Relaxed structures: Im-3m Nb(100) on Fm-3m Xe(100)

9 cells of Nb(100) on 5 of Xe(100), with [010] along [01-3]; the film is strained by −2.1% and −2.1% in the plane and +2.6% along its normal. The learned potential PET-MAD placed the film on the substrate, for up to three pairs of terminations. DFT then relaxed up to 6 Å on each side of the interface, with the rest of the substrate held and the rest of the film rigid, and the same atoms of each slab alone.

The interface (Nb63Xe30), relaxed in r2SCAN+rVV10:
93
Lattice="4.3282 8.6563 0 -8.6563 4.3282 0 0 0 43.2" pbc="T T F"
Xe -2.187 2.17 7.242
Xe -6.515 6.498 7.242
Xe -2.187 6.498 7.242
Xe 2.141 6.498 7.242
Xe -2.187 10.826 7.242
Xe -4.339 4.323 10.4
Xe -0.011 4.323 10.4
Xe -4.339 8.651 10.4
Xe -0.011 8.651 10.4
Xe 4.317 8.651 10.4
Xe -2.164 2.164 13.52
Xe -6.492 6.492 13.52
Xe -2.164 6.492 13.52
Xe 2.164 6.492 13.52
Xe -2.164 10.82 13.52
Xe 0 0 16.58
Xe -4.328 4.328 16.58
Xe 0 4.328 16.58
Xe -4.328 8.656 16.58
Xe 0 8.656 16.58
Xe -2.208 2.161 19.619
Xe -6.501 6.464 19.604
Xe -2.179 6.519 19.611
Xe 2.183 6.493 19.619
Xe -2.181 10.813 19.652
Xe 0.008 4.317 22.412
Xe -4.457 4.415 22.669
Xe 4.246 8.547 22.686
Xe -4.227 8.572 22.718
Xe 0.042 8.759 22.692
Nb 0.679 2.378 26.135
Nb -2.126 3.542 26.123
Nb 1.905 5.236 26.134
Nb -0.922 6.408 26.132
Nb 3.481 8.069 26.143
Nb 0.666 9.375 26.137
Nb -5.079 5.109 26.171
Nb -3.768 7.994 26.167
Nb -2.25 10.879 26.24
Nb -1.517 1.493 27.743
Nb -4.404 2.918 27.703
Nb -7.287 4.422 27.688
Nb -3.006 5.811 27.727
Nb -5.868 7.313 27.715
Nb 1.312 7.294 27.734
Nb -1.571 8.693 27.693
Nb -4.455 10.2 27.692
Nb -0.111 4.4 27.796
Nb 0.652 2.231 29.388
Nb -2.279 3.645 29.393
Nb -5.143 5.109 29.365
Nb 2.067 5.153 29.39
Nb -0.862 6.565 29.39
Nb -3.731 8.021 29.366
Nb 3.524 8.019 29.369
Nb 0.602 9.427 29.37
Nb -2.267 10.89 29.352
Nb -1.548 1.516 31.115
Nb -4.434 2.958 31.115
Nb -7.319 4.401 31.115
Nb -0.106 4.401 31.115
Nb -2.991 5.844 31.115
Nb -5.877 7.286 31.115
Nb 1.337 7.286 31.115
Nb -1.548 8.729 31.115
Nb -4.434 10.172 31.115
Nb 0.616 2.236 32.809
Nb -2.269 3.679 32.809
Nb -5.155 5.122 32.809
Nb 2.059 5.122 32.809
Nb -0.827 6.565 32.809
Nb -3.712 8.007 32.809
Nb 3.502 8.007 32.809
Nb 0.616 9.45 32.809
Nb -2.269 10.893 32.809
Nb -1.549 1.513 34.493
Nb -4.434 2.956 34.493
Nb -7.32 4.399 34.493
Nb -0.106 4.399 34.493
Nb -2.992 5.841 34.493
Nb -5.877 7.284 34.493
Nb 1.337 7.284 34.493
Nb -1.549 8.727 34.493
Nb -4.434 10.169 34.493
Nb 0.614 2.23 36.022
Nb -2.272 3.673 36.022
Nb -5.157 5.115 36.022
Nb 2.056 5.115 36.022
Nb -0.829 6.558 36.022
Nb -3.715 8.001 36.022
Nb 3.499 8.001 36.022
Nb 0.614 9.444 36.022
Nb -2.272 10.886 36.022

The strained slab of Im-3m Nb(100) alone (Nb63), relaxed in r2SCAN+rVV10:
63
Lattice="4.3282 8.6563 0 -8.6563 4.3282 0 0 0 23.04" pbc="T T F"
Nb 0.598 2.219 6.549
Nb -2.279 3.67 6.55
Nb 2.039 5.094 6.545
Nb -0.837 6.545 6.545
Nb -3.723 7.994 6.547
Nb -5.164 5.118 6.552
Nb 3.48 7.979 6.552
Nb 0.602 9.428 6.552
Nb -2.283 10.878 6.554
Nb -1.564 1.506 8.12
Nb -4.446 2.955 8.118
Nb -7.334 4.394 8.119
Nb -0.12 4.392 8.124
Nb -3.003 5.84 8.123
Nb -5.891 7.279 8.123
Nb 1.322 7.276 8.123
Nb -1.56 8.724 8.122
Nb -4.448 10.163 8.121
Nb 0.6 2.231 9.774
Nb -2.284 3.677 9.774
Nb -5.168 5.122 9.774
Nb 2.044 5.117 9.775
Nb -0.84 6.563 9.775
Nb -3.724 8.008 9.774
Nb 3.486 8.003 9.774
Nb 0.602 9.449 9.774
Nb -2.282 10.893 9.773
Nb -1.56 1.519 11.521
Nb -4.446 2.962 11.521
Nb -7.331 4.405 11.521
Nb -0.117 4.405 11.521
Nb -3.003 5.847 11.521
Nb -5.888 7.29 11.521
Nb 1.325 7.29 11.521
Nb -1.56 8.733 11.521
Nb -4.446 10.175 11.521
Nb 0.604 2.24 13.216
Nb -2.281 3.683 13.216
Nb -5.167 5.125 13.216
Nb 2.047 5.125 13.216
Nb -0.838 6.568 13.216
Nb -3.724 8.011 13.216
Nb 3.49 8.011 13.216
Nb 0.604 9.454 13.216
Nb -2.281 10.896 13.216
Nb -1.561 1.517 14.899
Nb -4.446 2.959 14.899
Nb -7.332 4.402 14.899
Nb -0.118 4.402 14.899
Nb -3.003 5.845 14.899
Nb -5.889 7.288 14.899
Nb 1.325 7.288 14.899
Nb -1.561 8.73 14.899
Nb -4.446 10.173 14.899
Nb 0.602 2.233 16.429
Nb -2.284 3.676 16.429
Nb -5.169 5.119 16.429
Nb 2.045 5.119 16.429
Nb -0.841 6.562 16.429
Nb -3.726 8.004 16.429
Nb 3.487 8.004 16.429
Nb 0.602 9.447 16.429
Nb -2.284 10.89 16.429
